Relaxed point defects in CuAlS2 (Pmc21)

Each is one defect in a periodic cell, named by the atoms that it adds and removes. Nearby atoms may have rearranged, and its site needn't be the most stable one. Unless it was free, the lattice is the bulk crystal's, which may come from another functional.

Al in place of one Cu atom (Al13Cu11S24, charge +2), loosely relaxed in r2SCAN:
48
Lattice="3.6848 -6.4675 6.1614 3.6848 -6.4675 -6.1614 7.3695 6.4675 0" pbc="T T T"
S 5.521 -7.538 -3.898
S 3.681 -4.311 -3.9
S 9.216 -1.074 -3.896
S 7.374 -4.282 -3.829
Al 5.592 -5.446 -3.1
Al 9.217 -5.42 -3.111
Cu 3.677 -2.117 -3.062
Al 9.138 1.015 -3.091
Cu 7.358 -2.119 -3.013
Cu 11.052 -2.138 -3.02
S 5.538 -5.416 -0.842
S 9.211 -5.406 -0.834
S 12.905 -5.403 -0.815
S 3.685 -2.168 -0.783
S 11.038 -2.182 -0.751
S 5.511 1.061 -0.819
S 9.221 1.052 -0.841
S 7.375 4.288 -0.759
S 7.373 -8.653 -0.744
S 7.357 -2.175 -0.746
Al 7.364 -10.807 -0.023
Al 12.911 -7.589 0.018
Al 5.445 -7.494 -0.002
Al 9.283 -7.475 0.014
Cu 3.693 -4.332 0.023
Al 1.847 -1.129 0.009
Al 9.189 -1.057 -0.023
Al 5.528 -1.047 -0.018
Cu 7.379 2.111 0.044
Cu 7.373 -4.335 0.06
Cu 11.042 -4.334 0.065
Cu 3.699 2.158 0.063
S 5.516 -7.52 2.254
S 9.213 -7.521 2.259
S 3.685 -4.287 2.318
S 7.365 -4.285 2.337
S 11.04 -4.29 2.335
S 5.511 -1.056 2.254
S 9.209 -1.057 2.253
S 7.369 2.176 2.328
Al 5.529 -5.401 2.994
Al 9.209 1.053 2.981
Al 9.197 -5.412 3.074
Cu 3.685 -2.138 3.115
Cu 7.354 -2.111 3.112
Cu 11.042 -2.119 3.128
S 5.514 -5.398 5.355
S 7.378 -2.158 5.392

Cu in place of one Al atom (Al11Cu13S24, charge -2), relaxed in r2SCAN:
48
Lattice="3.6848 -6.4675 6.1614 3.6848 -6.4675 -6.1614 7.3695 6.4675 0" pbc="T T T"
S 5.52 -7.5 -3.926
S 9.213 -1.062 -3.929
S 3.678 -4.295 -3.823
S 7.369 -4.291 -3.832
Al 5.534 -5.398 -3.101
Al 9.204 1.039 -3.132
Al 9.204 -5.401 -3.029
Cu 3.695 -2.096 -3.015
Cu 7.344 -2.099 -3.009
Cu 11.051 -2.126 -3.037
S 9.213 1.049 -0.853
S 7.35 -8.652 -0.763
S 5.525 -5.417 -0.836
S 9.222 -5.384 -0.837
S 12.904 -5.445 -0.83
S 11.052 -2.15 -0.752
S 5.529 1.058 -0.822
S 7.388 4.301 -0.753
S 3.684 -2.163 -0.723
S 7.369 -2.161 -0.723
Al 5.584 -7.554 -0.057
Al 12.834 -7.576 -0.061
Cu 7.355 -10.776 0.042
Cu 9.21 -7.509 0.001
Cu 3.688 -4.351 0.045
Cu 7.398 -4.361 0.03
Cu 11.05 -4.34 0.022
Al 9.214 -1.052 -0.027
Al 1.841 -1.034 -0.027
Al 5.535 -1.029 -0.002
Cu 7.378 2.127 0.042
Cu 3.694 2.157 0.046
S 5.521 -7.52 2.236
S 9.212 -1.048 2.237
S 9.209 -7.545 2.286
S 3.683 -4.305 2.328
S 7.377 -4.318 2.322
S 11.045 -4.312 2.327
S 5.53 -1.037 2.257
S 7.382 2.162 2.322
Al 5.539 -5.421 3.048
Al 9.208 -5.499 3.054
Cu 3.66 -2.119 3.148
Cu 7.384 -2.148 3.148
Cu 11.055 -2.135 3.121
Al 9.212 1.046 3.074
S 5.527 -5.41 5.32
S 7.378 -2.191 5.398
